Relaxed structures: amorphous SiO2/HfO2 with an oxide layer of 75% B and 25% Sr

Each slab has the added oxide between SiO2 below and HfO2 above. Learned potentials melted, quenched and relaxed it. DFT then relaxed only its middle, for up to 12 steps.

A slab (B6Hf24O107Si24Sr2), relaxed in r2SCAN:
163
Lattice="10.5 0 0 0 10.5 0 0 0 29" pbc="T T F"
O 6.88 1.986 5.388
O 9.453 3.037 5.378
O 0.9 5.006 5.481
O 8.8 5.603 5.602
O 7.811 8.13 5.623
O 8.746 0.333 5.761
O 3.539 5.602 5.779
O 6.226 5.941 5.881
O 4.389 0.881 6.04
Si 8.409 1.913 5.964
Si 9.922 4.499 5.998
O 1.839 7.519 5.992
O 4.967 3.49 6.087
Si 2.026 5.938 6.245
Si 7.684 6.596 6.224
Si 5.539 1.998 6.311
O 10.185 8.838 6.31
O 2.057 10.131 6.292
Si 4.941 5.082 6.398
Si 8.664 9.329 6.371
Si 1.22 8.806 6.735
Si 3.386 0.126 7.082
O 8.416 2.32 7.535
O 10.035 4.465 7.627
O 1.813 5.718 7.846
O 7.998 6.759 7.839
O 3.985 9.291 7.768
O 5.978 1.661 7.857
O 8.048 9.364 7.891
O 4.933 5.23 8.001
O 3.024 1.074 8.325
O 1.68 3.224 8.424
O 1.264 8.725 8.356
Si 0.859 4.606 8.541
O 5.887 7.891 8.55
Si 7.259 2.281 8.65
Si 7.469 8.053 8.691
Si 4.512 8.521 9.069
O 6.701 3.7 9.249
Si 2.781 2.378 9.255
O 3.196 7.534 9.286
Si 5.236 4.427 9.362
O 4.098 3.283 9.554
Si 1.879 8.408 9.747
O 7.873 1.412 9.88
O 0.672 4.947 10.113
O 7.824 8.125 10.246
O 10.437 0.628 10.427
O 5.222 5.572 10.516
O 2.23 9.756 10.537
O 0.862 7.511 10.592
O 2.239 1.869 10.677
O 4.789 8.321 10.739
Si 8.972 0.989 11.015
Si 1.409 0.557 11.19
Si 1.239 6.04 11.163
Si 4.334 6.741 11.23
O 2.836 6.058 11.395
Si 8.062 8.593 11.776
O 8.419 10.164 11.79
O 9.188 2.184 12.086
O 9.172 7.547 12.294
O 0.445 5.999 12.574
O 1.365 0.395 12.747
O 4.74 6.857 12.808
O 6.877 8.411 12.847
B 10.284 7.155 12.917
B 8.713 2.646 13.274
O 7.318 2.74 13.389
Si 5.489 8.053 13.587
O 0.306 7.926 13.938
O 4.663 9.383 13.883
O 9.509 2.985 14.317
Sr 2.354 9.602 14.332
O 5.311 2.413 14.644
B 6.692 2.534 14.581
O 5.854 7.483 15.114
Si 10.183 8.205 15.425
O 9.15 9.466 15.426
Sr 6.099 10.401 15.552
O 7.376 2.214 15.728
O 4.456 5.286 15.699
O 9.317 6.91 15.847
Hf 4.265 3.383 16.039
O 8.069 4.94 16.239
B 9.299 5.596 16.167
Si 4.835 6.793 16.19
O 0.99 8.583 16.249
Hf 9.252 2.923 16.281
O 10.376 4.791 16.442
O 3.563 7.766 16.431
B 8.983 10.385 16.466
O 9.772 0.978 16.562
O 2.389 3.301 16.635
O 3.738 0.961 16.77
O 7.925 10.165 17.299
O 5.68 6.562 17.616
O 5.391 3.415 17.665
B 4.402 0.527 17.932
Hf 2.155 8.063 17.931
O 5.511 10.288 17.911
O 0.342 2.857 17.969
Hf 7.012 4.863 18.029
O 0.604 6.684 18.043
Hf 2.087 1.69 18.091
Hf 1.51 4.781 18.087
O 1.464 10.206 18.171
O 8.273 3.291 18.287
O 3.035 6.074 18.533
O 8.235 5.956 19.032
O 3.841 1.091 19.068
O 2.844 3.387 19.135
O 3.628 8.5 19.202
Hf 7.148 10.158 19.206
O 8.937 8.755 19.328
Hf 4.773 7.02 19.48
Hf 10.46 10.104 19.54
O 8.861 0.932 19.582
Hf 9.697 2.796 19.604
Hf 4.787 2.926 19.584
Hf 9.836 6.895 19.566
O 0.389 4.793 19.843
O 5.834 4.796 19.869
O 6.236 1.447 19.995
O 0.879 1.467 19.994
O 0.912 8.338 20.01
O 6.264 8.399 19.973
O 4.876 3.132 21.642
O 10.125 3.127 21.633
O 4.876 6.632 21.64
O 10.124 6.63 21.634
O 4.877 10.134 21.641
O 10.126 10.132 21.637
O 2.156 3.133 21.829
O 7.405 3.134 21.835
O 2.155 6.631 21.833
O 7.405 6.635 21.841
O 2.157 10.13 21.832
O 7.406 10.136 21.836
Hf 1.041 1.381 22.114
Hf 6.291 1.385 22.125
Hf 1.043 4.88 22.115
Hf 6.293 4.884 22.125
Hf 1.043 8.381 22.117
Hf 6.294 8.385 22.123
Hf 3.627 3.131 23.224
Hf 8.881 3.131 23.222
Hf 3.63 6.63 23.225
Hf 8.883 6.632 23.225
Hf 3.629 10.131 23.224
Hf 8.88 10.134 23.224
O 2.484 1.384 23.64
O 4.927 1.381 23.601
O 7.735 1.385 23.649
O 10.179 1.382 23.594
O 2.484 4.881 23.646
O 4.927 4.883 23.6
O 10.179 4.88 23.59
O 2.485 8.382 23.647
O 4.927 8.381 23.597
O 10.179 8.377 23.593
O 7.737 4.882 23.651
O 7.737 8.388 23.651

A slab (B6Hf24O107Si24Sr2), relaxed in r2SCAN:
163
Lattice="10.5 0 0 0 10.5 0 0 0 29" pbc="T T F"
O 8.882 0.385 5.133
O 0.942 1.291 5.226
O 6.196 0.616 5.445
O 3.593 0.827 5.36
O 0.524 9.231 5.356
O 0.556 6.672 5.587
Si 10.387 0.167 5.713
O 7.774 2.646 5.926
O 2.601 3.229 5.868
Si 7.65 1.052 5.979
Si 2.325 1.642 5.969
O 9.667 4.363 6.084
O 2.803 8.039 6.092
Si 1.197 8.036 6.208
Si 4.857 0.524 6.344
O 7.023 5.058 6.349
O 5.389 7.23 6.275
Si 8.195 3.984 6.705
O 4.294 5.002 6.68
Si 0.125 5.529 6.654
Si 5.708 5.776 6.937
Si 4.173 8.086 6.953
O 4.696 9.592 7.045
Si 2.924 4.26 7.083
O 10.269 0.291 7.323
O 1.544 5.079 7.314
O 7.701 0.554 7.531
O 2.305 1.253 7.572
O 4.858 1.587 7.602
O 9.619 6.216 7.748
O 0.794 8.129 7.806
O 8.791 8.791 8.228
Si 8.999 10.402 8.233
O 8.339 3.732 8.302
O 3.883 7.493 8.446
Si 3.509 1.893 8.479
O 3.242 3.494 8.489
O 5.988 5.991 8.524
Si 9.894 7.629 8.484
Si 4.91 6.769 9.502
O 9.265 0.281 9.755
O 3.578 1.131 9.847
Si 8.475 3.753 9.936
O 9.978 7.496 10.085
O 9.729 2.773 10.377
O 8.73 5.252 10.425
O 4.281 5.584 10.378
O 5.384 7.865 10.633
O 7.229 3.194 10.839
Si 9.594 1.276 10.964
Si 9.666 6.332 11.184
Si 4.074 1.651 11.28
O 5.625 1.298 11.43
O 3.87 3.236 11.359
O 0.613 5.598 11.444
Si 4.234 4.731 11.735
O 0.331 0.616 11.795
O 8.297 1.12 11.952
Si 6.93 2.076 12.022
O 3.005 0.969 12.234
Si 4.948 8.218 12.174
O 3.341 8.378 12.353
O 9.079 6.914 12.543
O 3.025 5.382 12.579
O 5.535 4.737 12.71
Si 1.503 5.828 12.747
O 5.78 9.513 12.674
Si 1.52 1.126 12.818
O 1.066 2.702 12.991
Sr 8.623 9.276 13.074
O 5.424 7.145 13.259
O 1.431 7.351 13.291
B 2.641 8.03 13.496
O 6.684 2.329 13.568
B 1.526 3.566 13.932
B 5.719 10.113 13.932
O 0.97 4.862 13.979
Si 5.668 5.741 14.001
O 1.647 0.34 14.194
O 4.685 0.3 14.494
O 6.93 10.227 14.598
O 2.556 3.236 14.747
O 3.093 8.174 14.745
O 6.98 5.924 14.931
Sr 9.444 6.2 14.943
O 4.575 5.359 15.139
O 9.318 8.632 15.207
O 9.18 3.346 15.303
Hf 6.166 1.466 15.424
Hf 2.375 1.247 15.841
O 0.415 1.719 15.88
B 9.711 2.234 16.005
O 6.772 3.331 15.983
B 8.044 3.73 16.058
O 4.351 2.226 16.317
Hf 3.422 4.331 16.41
B 8.863 8.668 16.448
Hf 3.152 8.037 16.699
O 8.78 1.759 16.889
O 8.285 4.799 16.921
Hf 6.343 6.057 16.988
O 5.064 7.474 17.026
O 8.107 7.566 16.978
O 2.6 10.085 16.992
O 2.533 6.004 17.063
O 2.127 2.931 17.233
O 1.2 8.012 17.423
O 6.357 0.976 17.462
O 9.24 9.523 17.51
O 5.035 4.45 17.718
Hf 5.218 2.383 18.214
Hf 8.686 0.843 18.666
O 10.002 6.039 18.777
Hf 1.516 9.606 18.814
O 10.091 3.186 18.95
Hf 8.681 4.5 18.896
Hf 1.495 6.501 18.893
Hf 8.851 7.929 18.941
O 0.323 0.757 18.981
O 3.335 1.346 18.99
O 7.249 6.219 19.038
O 3.026 8.067 19.03
Hf 1.512 2.627 19.069
O 7.176 2.85 19.141
O 2.349 4.561 19.305
O 7.651 9.698 19.394
O 0.236 8.303 19.657
O 4.842 2.853 20.3
O 4.787 6.303 20.414
O 4.866 9.81 20.385
O 8.316 1.175 20.802
Hf 3.747 4.631 20.901
O 8.239 4.579 20.875
O 2.317 6.421 20.942
O 8.237 7.859 20.889
Hf 3.882 8.074 20.947
O 2.354 9.877 20.872
Hf 3.864 1.007 20.969
O 2.363 2.695 20.987
Hf 6.757 2.812 21.229
Hf 6.756 6.316 21.229
Hf 6.757 9.813 21.232
O 5.868 4.564 21.847
O 5.867 1.063 21.854
O 10.342 2.803 21.885
O 10.341 6.309 21.888
O 5.866 8.063 21.856
O 10.341 9.807 21.897
Hf 9.278 1.061 22.602
Hf 9.28 4.562 22.589
Hf 9.279 8.062 22.597
O 2.919 1.059 22.775
Hf 1.592 2.808 22.822
O 2.921 4.563 22.773
Hf 1.593 6.31 22.824
O 2.923 8.062 22.785
Hf 1.593 9.807 22.827
O 8.064 2.811 22.948
O 8.062 6.305 22.944
O 8.062 9.807 22.954
O 0.553 1.062 23.671
O 0.553 4.556 23.661
O 0.552 8.056 23.669

A slab (B6Hf24O107Si24Sr2), relaxed in r2SCAN:
163
Lattice="10.5 0 0 0 10.5 0 0 0 29" pbc="T T F"
O 8.595 2.858 5.304
O 0.786 3.398 5.48
O 10.207 0.818 5.568
O 5.875 2.416 5.625
O 2.65 5.409 5.642
O 3.262 2.797 5.779
O 1.741 9.798 5.844
Si 10.053 2.413 5.906
O 3.583 8.041 5.852
O 4.184 0.282 6.064
Si 7.246 3.088 6.205
Si 2.167 3.931 6.183
Si 4.482 1.883 6.309
O 9.866 8.601 6.262
O 5.073 6.066 6.416
Si 3.209 9.513 6.44
Si 0.245 10.005 6.378
O 7.181 4.684 6.487
Si 3.532 6.531 6.456
O 7.477 7.368 6.454
Si 6.567 6.095 6.991
Si 8.673 8.107 7.286
O 10.048 2.59 7.516
O 7.49 2.323 7.614
O 2.063 4.099 7.818
O 4.572 2.184 7.898
O 2.935 6.519 7.977
O 3.147 9.309 8.042
O 0.291 10.341 7.968
O 8.343 9.506 8.081
Si 8.811 2.454 8.536
O 6.499 6.269 8.612
O 8.938 7.068 8.555
Si 2.335 5.307 8.888
Si 9.527 10.202 8.978
O 4.821 0.043 9.436
Si 4.795 1.659 9.411
O 8.841 3.751 9.45
O 8.999 1.148 9.454
Si 7.723 6.697 9.588
Si 3.458 9.659 9.558
O 1.056 5.743 9.803
O 3.503 4.977 9.97
O 6.211 2.107 10.077
O 2.278 0.004 10.282
O 9.909 9.434 10.324
O 3.605 2.176 10.409
O 3.724 8.312 10.403
O 7.668 8.001 10.572
O 7.855 5.583 10.774
Si 8.696 4.196 10.973
Si 9.117 8.428 11.268
Si 2.823 1.095 11.401
O 5.584 4.192 11.419
Si 0.532 5.872 11.353
O 9.974 7.1 11.445
Si 4.135 4.911 11.466
Si 6.281 2.758 11.562
O 10.102 4.535 11.66
O 7.856 3.168 11.895
O 4.659 6.462 11.903
Si 4.258 8.06 11.898
O 4.013 0.271 12.142
O 1.624 1.629 12.324
O 5.623 8.909 12.289
O 3.263 4.119 12.53
O 1.567 6.04 12.522
O 5.819 1.764 12.733
O 8.713 8.967 12.724
Si 5.502 0.042 12.991
Sr 6.929 6.754 13.004
O 3.225 8.3 13.105
B 8.448 10.244 13.292
O 7.149 0.023 13.568
O 9.486 0.565 13.567
Hf 0.809 1.292 14.14
Hf 2.207 4.883 14.078
O 6.146 4.927 14.274
Si 3.327 9.377 14.325
O 2.097 10.37 14.299
O 4.757 10.157 14.412
Sr 7.145 2.699 14.933
O 1.42 3.124 14.878
O 3.854 5.412 14.934
B 5.214 5.357 15.177
O 0.68 5.591 15.315
O 3.269 8.415 15.622
O 9.587 2.267 15.743
O 0.485 0.469 16.286
O 5.402 2.17 16.29
Hf 0.044 4.157 16.381
O 5.657 5.852 16.377
B 9.892 1.223 16.557
B 5.307 1.008 16.876
B 2.98 8.207 16.9
O 6.257 10.467 16.869
O 8.687 4.461 17.081
O 1.763 8.266 17.496
O 9.293 0.836 17.729
O 4.236 0.605 17.765
O 4.038 7.934 17.8
O 9.457 8.316 17.785
Hf 0.289 9.683 17.997
O 3.495 4.899 18.106
O 0.431 4.439 18.329
Hf 5.24 5.86 18.275
Hf 5.609 9.367 18.36
O 6.614 7.517 18.535
O 6.791 2.067 19.015
O 6.444 4.369 19.042
Hf 8.861 4.491 19.05
B 5.936 3.078 19.302
O 1.853 9.986 19.326
O 1.988 2.55 19.421
Hf 8.367 8.084 19.397
Hf 3.181 1.048 19.452
Hf 8.34 1.008 19.521
Hf 2.202 4.567 19.477
O 7.158 9.825 19.525
Hf 2.783 7.951 19.572
O 9.187 6.277 19.849
O 1.594 6.473 19.827
O 4.706 2.786 19.866
O 9.39 2.761 19.918
O 9.697 9.813 19.878
O 4.344 6.59 19.984
O 4.37 9.722 19.962
O 3.155 1.068 21.586
O 8.405 1.074 21.58
O 3.151 4.571 21.584
O 8.399 4.573 21.581
O 3.153 8.071 21.587
O 8.402 8.065 21.584
O 0.43 1.066 21.782
O 5.682 1.068 21.773
O 0.428 4.568 21.787
O 5.678 4.568 21.774
O 0.43 8.062 21.785
O 5.68 8.068 21.775
Hf 4.564 2.817 22.065
Hf 9.816 2.817 22.068
Hf 4.564 6.318 22.064
Hf 9.814 6.315 22.074
Hf 4.564 9.818 22.068
Hf 9.817 9.815 22.067
Hf 1.901 1.065 23.172
Hf 7.151 1.068 23.164
Hf 1.902 4.565 23.173
Hf 7.148 4.567 23.165
Hf 1.902 8.064 23.174
Hf 7.149 8.066 23.166
O 3.195 2.817 23.538
O 8.443 2.82 23.537
O 3.198 6.318 23.541
O 8.443 6.317 23.545
O 3.195 9.82 23.544
O 8.443 9.82 23.534
O 0.753 2.816 23.598
O 6.001 2.817 23.591
O 0.755 6.315 23.605
O 6.002 6.318 23.59
O 0.753 9.814 23.597
O 6.003 9.818 23.592

A slab (B6Hf24O107Si24Sr2), relaxed in r2SCAN:
163
Lattice="10.5 0 0 0 10.5 0 0 0 28" pbc="T T F"
O 8.186 3.61 5.034
O 2.804 2.815 5.053
O 5.684 2.677 5.2
O 4.209 0.537 5.264
O 9.304 6.249 5.291
O 7.726 0.898 5.418
O 0.268 4.088 5.374
O 0.856 7.983 5.476
Si 4.201 2.12 5.626
Si 7.235 2.443 5.709
Si 9.264 4.665 5.708
O 8.827 8.846 5.717
O 6.186 9.282 5.697
O 3.549 8.567 5.784
Si 1.425 3.113 5.945
Si 9.853 7.605 6.027
Si 4.667 9.713 6.085
Si 7.643 9.903 6.11
O 0.707 1.694 6.339
Si 2.077 8.446 6.459
O 1.689 9.894 7.064
O 4.124 2.274 7.232
O 7.365 2.613 7.331
O 1.978 3.761 7.33
O 8.797 4.752 7.262
Si 0.971 0.713 7.621
O 2.145 7.383 7.692
O 10.065 7.369 7.653
O 4.688 10.034 7.673
O 7.71 10.076 7.72
Si 2.926 2.761 8.199
Si 7.881 3.848 8.249
O 10.11 0.345 8.384
O 1.993 1.491 8.629
Si 0.854 7.152 8.657
O 6.606 4.58 8.97
Si 8.75 10.185 8.957
Si 4.835 9.823 9.246
O 5.275 8.265 9.328
O 1.025 5.772 9.432
O 8.798 3.251 9.469
O 3.497 3.461 9.478
O 8.724 8.681 9.64
O 0.921 8.331 9.811
O 5.887 0.333 9.905
O 3.826 6.084 9.908
O 8.345 0.667 10.189
O 3.569 9.992 10.266
Si 4.868 7.213 10.456
Si 3.566 4.621 10.553
Si 6.33 4.844 10.555
O 6.219 6.421 10.82
Si 0.941 5.491 11.044
Si 6.991 0.384 11.088
Si 8.947 3.591 11.068
O 10.114 4.671 11.108
Si 8.554 8.442 11.248
O 4.972 4.232 11.296
O 7.458 4.169 11.424
Si 0.858 8.405 11.444
O 2.26 4.633 11.48
O 4.227 7.941 11.741
O 7.293 9.351 11.695
O 8.579 6.929 11.795
Si 3.567 9.431 11.806
O 0.962 6.854 11.908
O 9.942 9.093 11.894
O 1.995 9.299 12.16
O 6.771 1.354 12.294
O 9.258 2.728 12.392
O 4.428 10.298 12.868
B 8.268 6.222 12.971
O 8.851 5.08 13.308
Sr 5.608 3.058 13.598
B 9.209 3.717 13.606
Sr 8.936 0.457 13.703
O 7.31 6.763 13.8
O 10.466 3.756 14.2
Si 5.24 10.125 14.309
O 8.043 3.11 14.416
O 6.827 9.745 14.383
O 2.186 3.053 14.479
B 0.793 2.764 14.604
B 2.669 4.261 14.939
O 0.239 1.549 14.958
O 4.022 4.547 15.012
O 9.31 8.719 15.046
O 4.597 8.815 15.025
O 5.09 1.047 15.127
Hf 7.508 8.002 15.252
O 1.786 5.24 15.362
B 7.784 3.354 15.734
O 6.557 3.79 16.189
B 1.25 5.769 16.462
O 0.968 7.122 16.569
O 8.697 3.026 16.718
O 1.129 2.957 16.837
O 8.697 6.981 16.773
O 6.224 7.322 16.899
O 0.743 10.235 16.907
O 8.716 10.456 16.882
Hf 4.729 4.978 17.008
O 3.626 6.697 16.995
Hf 4.522 8.525 16.971
Hf 10.049 8.589 16.982
O 3.368 10.27 16.956
Hf 10.3 1.54 17.057
Hf 4.718 1.261 17.171
O 3.914 3.159 17.163
O 5.872 9.935 17.578
O 1.277 5.191 17.75
O 6.343 1.798 18.268
Hf 2.243 3.218 18.393
Hf 7.562 3.427 18.421
O 6.255 5.067 18.386
Hf 7.619 6.671 18.389
Hf 7.574 0.04 18.451
Hf 2.189 6.888 18.496
Hf 2.033 10.267 18.497
O 0.924 8.482 18.723
O 0.987 1.491 18.789
O 8.536 8.596 18.817
O 3.524 1.442 18.915
O 8.816 1.675 18.915
O 3.505 5.028 18.907
O 8.763 5.064 18.92
O 3.547 8.523 18.889
O 2.345 3.304 20.564
O 7.596 3.312 20.567
O 2.351 6.81 20.563
O 7.599 6.808 20.569
O 2.349 10.315 20.568
O 7.6 10.309 20.568
O 4.874 3.307 20.761
O 10.124 3.309 20.764
O 4.877 6.81 20.765
O 10.127 6.808 20.757
O 4.879 10.309 20.759
O 10.126 10.308 20.766
Hf 3.763 5.058 21.047
Hf 3.764 8.56 21.049
Hf 3.76 1.557 21.052
Hf 9.012 1.558 21.052
Hf 9.01 5.059 21.052
Hf 9.012 8.557 21.052
Hf 1.099 6.807 22.147
Hf 1.098 3.307 22.151
Hf 6.345 3.307 22.152
Hf 6.349 6.808 22.155
Hf 1.098 10.308 22.153
Hf 6.347 10.308 22.151
O 2.391 1.56 22.527
O 7.639 1.561 22.523
O 2.393 5.057 22.517
O 7.642 5.06 22.527
O 2.392 8.56 22.519
O 7.643 8.558 22.525
O 5.198 1.558 22.578
O 10.45 1.559 22.579
O 5.2 5.058 22.576
O 10.451 5.061 22.577
O 5.201 8.562 22.579
O 10.451 8.556 22.578

A slab (B6Hf24O107Si24Sr2), relaxed in r2SCAN:
163
Lattice="10.5 0 0 0 10.5 0 0 0 29" pbc="T T F"
O 7.322 1.73 5.412
O 6.641 9.567 5.492
O 9.236 10.458 5.521
O 0.609 8.67 5.637
O 7.77 4.581 5.73
O 7.495 7.1 5.678
O 1.306 0.767 5.88
O 10.034 6.24 5.943
Si 7.697 0.242 5.964
O 2.22 6.694 6.137
O 4.83 7.526 6.079
Si 6.352 8.117 6.224
Si 0.179 10.134 6.175
Si 7.357 3.101 6.318
Si 8.454 5.959 6.32
O 3.028 2.708 6.351
O 4.219 4.967 6.44
Si 0.727 7.261 6.438
Si 3.73 6.478 6.704
O 5.844 3.1 6.936
Si 1.938 1.7 7.052
Si 4.263 3.494 7.107
O 8.655 2.882 7.247
O 7.672 0.173 7.598
O 6.643 8.289 7.807
O 0.143 10.117 7.805
O 0.671 2.4 7.853
O 8.443 6.073 7.953
O 0.541 7.594 8.038
O 2.887 0.908 8.139
O 3.634 6.554 8.302
Si 9.725 2.888 8.434
Si 7.491 9.409 8.607
O 3.903 3.24 8.699
Si 0.024 8.908 8.886
O 10.012 4.357 9.069
O 8.893 8.788 9.095
Si 8.897 5.48 9.362
Si 3.273 1.846 9.469
O 9.307 1.902 9.626
O 7.509 4.795 9.845
Si 3.398 6.92 9.842
O 6.702 10.056 9.886
O 3.542 8.523 10.051
O 1.912 6.365 10.156
O 6.571 2.271 10.348
O 0.658 9.173 10.301
O 3.918 0.664 10.448
O 2.185 2.585 10.455
O 9.69 6.381 10.456
O 4.455 6.15 10.803
Si 6.852 0.772 10.94
Si 7.104 3.704 10.957
Si 9.261 2.002 11.24
Si 0.67 6.199 11.157
Si 3.66 9.685 11.188
O 8.37 0.708 11.616
Si 1.391 3.147 11.749
O 8.478 3.337 11.74
O 0.795 4.676 11.761
O 0.185 2.075 11.905
O 6.077 4.376 11.946
Si 0.842 9.043 11.937
Si 4.728 5.261 12.12
O 2.318 9.705 12.098
O 3.533 4.096 12.21
O 0.787 7.417 12.229
O 4.8 9.141 12.246
O 6 0.577 12.267
B 5.854 9.808 12.795
O 10.268 9.858 12.763
O 1.914 2.942 13.323
B 3.171 3.497 13.393
O 4.775 5.943 13.522
O 6.777 9.33 13.693
Hf 8.863 10.251 14.146
O 8.625 1.781 14.543
O 3.898 3.458 14.528
O 5.474 1.618 14.582
B 5.171 2.915 14.714
O 9.567 8.441 14.878
Sr 10.43 3.795 15.118
O 6.121 3.763 15.231
O 4.534 7.852 15.329
Hf 4.96 5.702 15.522
O 1.484 8.744 15.457
B 0.151 9.048 15.513
O 6.787 6.554 15.648
Hf 6.459 8.443 15.742
Hf 7.046 1.841 15.8
O 10.211 10.408 15.801
O 7.499 10.344 15.923
O 2.845 5.664 16.011
O 3.606 0.247 16.34
Hf 3.199 8.836 16.478
O 0.534 5.891 16.597
B 1.84 6.287 16.676
O 0.178 2.648 17.165
O 8.895 4.546 17.246
O 5.65 1.682 17.419
O 7.944 8.281 17.373
O 10.368 8.455 17.408
O 5.166 5.066 17.456
O 5.346 8.712 17.471
O 8.409 1.73 17.595
Hf 9.06 10.05 17.618
Hf 9.34 6.633 17.715
O 2.258 7.222 17.689
Hf 3.715 0.96 18.137
Si 9.141 3.189 18.135
B 0.892 2.661 18.331
O 2.627 9.719 18.419
O 2.225 2.455 18.468
Sr 3.092 4.933 18.884
Hf 6.366 4.949 19.021
O 7.686 6.494 18.97
Hf 6.512 8.28 18.992
Hf 1.082 8.592 19.032
O 7.545 10.17 19.028
Hf 6.679 1.524 19.118
O 7.802 3.373 19.192
O 10.418 3.124 19.297
O 10.299 10.131 19.312
O 10.406 6.843 19.387
O 5.02 0.137 19.474
O 5.132 3.273 19.532
O 5.166 6.705 19.545
O 1.118 1.523 21.146
O 6.367 1.524 21.136
O 1.116 5.021 21.142
O 6.365 5.026 21.136
O 1.118 8.527 21.141
O 6.366 8.523 21.134
O 3.839 1.527 21.328
O 9.092 1.524 21.336
O 3.835 5.024 21.327
O 9.09 5.026 21.335
O 3.84 8.525 21.335
O 9.088 8.527 21.33
Hf 4.955 3.276 21.615
Hf 10.207 3.275 21.627
Hf 4.953 6.774 21.617
Hf 10.203 6.778 21.621
Hf 4.956 10.276 21.615
Hf 10.208 10.275 21.626
Hf 2.374 1.524 22.727
Hf 7.619 1.523 22.722
Hf 2.369 5.023 22.725
Hf 7.616 5.024 22.722
Hf 2.369 8.524 22.726
Hf 7.616 8.524 22.72
O 1.075 3.276 23.103
O 3.519 3.275 23.144
O 6.323 3.277 23.089
O 8.764 3.274 23.148
O 1.071 6.779 23.094
O 3.514 6.771 23.146
O 6.319 6.775 23.092
O 8.762 6.777 23.145
O 1.077 10.274 23.101
O 3.52 10.278 23.145
O 6.324 10.276 23.09
O 8.765 10.272 23.148

A slab (B6Hf24O107Si24Sr2), relaxed in r2SCAN:
163
Lattice="10.5 0 0 0 10.5 0 0 0 29" pbc="T T F"
O 2.17 0.05 5.399
O 4.675 0.869 5.424
O 9.89 1.242 5.358
O 7.197 1.579 5.601
O 4.207 8.718 5.761
O 5.341 3.475 5.879
Si 3.661 10.243 6.029
Si 0.76 0.581 6.052
Si 5.706 1.906 6.144
O 4.379 6.017 6.138
O 2.787 3.875 6.241
Si 8.631 1.666 6.351
Si 4.265 4.461 6.593
Si 4.683 7.5 6.751
O 0.191 9.733 6.758
O 8.65 3.185 6.941
O 0.354 4.46 6.909
O 1.183 1.843 6.977
O 6.298 7.531 7.013
Si 1.56 3.396 7.188
O 8.454 5.859 7.315
Si 9.352 4.511 7.544
O 8.646 0.603 7.594
O 3.704 10.429 7.654
O 5.608 1.663 7.761
Si 7.62 7.162 7.9
O 8.622 8.437 7.897
Si 9.533 9.768 7.901
O 3.813 7.754 8.107
O 4.452 4.374 8.217
Si 4.726 0.668 8.684
O 2.054 3.38 8.733
O 9.582 4.357 9.14
O 2.575 5.866 9.232
Si 3.199 4.388 9.293
O 5.596 9.834 9.263
O 10.396 9.949 9.284
O 6.944 7.292 9.38
Si 3.251 7.295 9.537
O 3.974 1.409 9.888
Si 5.91 8.387 10.038
O 10.145 6.679 10.33
O 2.019 8.009 10.302
O 4.568 7.537 10.442
Si 9.54 5.173 10.518
Si 0.319 10.278 10.825
O 3.505 4.259 10.856
O 1.818 0.441 11.099
O 8.012 5.274 11.107
Si 0.759 7.496 11.206
Si 3.356 0.95 11.34
O 9.636 0.706 11.357
O 8.197 2.756 11.392
O 6.571 8.83 11.446
O 10.471 4.423 11.605
O 5.805 3.702 11.66
O 0.168 8.91 11.699
Si 7.351 4.022 11.902
O 4.392 10.329 11.909
Si 8.468 1.389 12.191
Si 4.27 3.688 12.154
O 6.987 0.72 12.273
O 3.569 2.22 12.345
Si 5.924 10.011 12.354
O 1.086 6.575 12.516
Si 0.496 5.115 12.981
O 7.593 4.114 13.502
O 4.196 4.476 13.595
O 9.043 1.673 13.696
O 1.446 4.111 13.75
O 5.989 6.242 13.755
O 5.944 9.392 13.824
O 9.569 5.425 13.903
B 8.309 4.881 14.342
Sr 7.912 7.773 14.259
B 5.194 5.404 14.355
O 8.907 9.877 14.42
B 9.02 0.641 14.664
B 5.521 9.249 15.116
Sr 10.241 3.406 15.443
Hf 2.974 3.763 15.421
O 4.247 9.662 15.444
O 7.996 4.998 15.652
O 5.028 5.123 15.69
O 1.744 2.164 15.831
O 4.479 2.406 15.787
O 6.399 8.677 15.949
O 9.129 1.248 15.958
O 1.635 5.073 16.09
O 6.608 1.648 16.281
B 5.559 2.513 16.538
B 4.023 10.001 16.731
Si 7.931 1.218 17.06
Hf 6.633 5.359 17.263
O 2.769 10.195 17.272
O 7.9 7.042 17.468
O 5.725 3.436 17.605
O 2.96 3.58 17.642
O 5.058 10.091 17.641
Hf 1.514 1.676 17.738
O 5.429 6.874 17.836
O 0.19 6.98 17.841
O 2.707 6.993 17.818
O 7.92 10.263 17.767
O 0.308 3.382 17.852
O 0.346 10.393 17.855
Hf 6.659 8.583 18.037
Hf 1.574 5.24 18.058
Hf 1.491 8.607 18.178
O 8.322 2.127 18.317
O 8.162 4.935 18.761
Hf 9.185 6.786 19.127
O 2.844 1.596 19.234
Hf 4.277 3.436 19.25
Hf 9.438 3.433 19.333
Hf 4.076 6.86 19.337
Hf 9.427 10.274 19.304
Hf 4.069 10.498 19.407
O 8.183 8.551 19.488
O 2.934 5.139 19.584
O 2.875 8.775 19.582
O 5.425 5.103 19.738
O 0.09 5.168 19.741
O 5.324 1.625 19.8
O 10.48 1.593 19.789
O 0.176 8.688 19.765
O 5.439 8.669 19.763
O 4.225 3.382 21.427
O 9.476 3.376 21.423
O 4.218 6.891 21.431
O 9.47 6.886 21.424
O 4.216 10.389 21.428
O 9.466 10.387 21.421
O 1.503 3.384 21.615
O 6.753 3.384 21.615
O 1.496 6.886 21.622
O 6.745 6.887 21.625
O 1.494 10.387 21.622
O 6.744 10.385 21.623
Hf 0.382 1.636 21.907
Hf 5.631 1.636 21.91
Hf 0.387 5.131 21.906
Hf 5.636 5.133 21.911
Hf 0.381 8.637 21.908
Hf 5.629 8.637 21.916
Hf 2.969 3.384 23.009
Hf 8.22 3.381 23.006
Hf 2.967 6.886 23.013
Hf 8.22 6.884 23.008
Hf 2.965 10.387 23.012
Hf 8.217 10.384 23.008
O 1.817 1.639 23.437
O 4.26 1.636 23.384
O 7.07 1.637 23.436
O 9.51 1.631 23.381
O 1.823 5.133 23.435
O 4.263 5.135 23.38
O 7.075 5.132 23.436
O 9.514 5.13 23.374
O 1.818 8.636 23.435
O 4.258 8.641 23.388
O 7.07 8.635 23.438
O 9.51 8.636 23.378
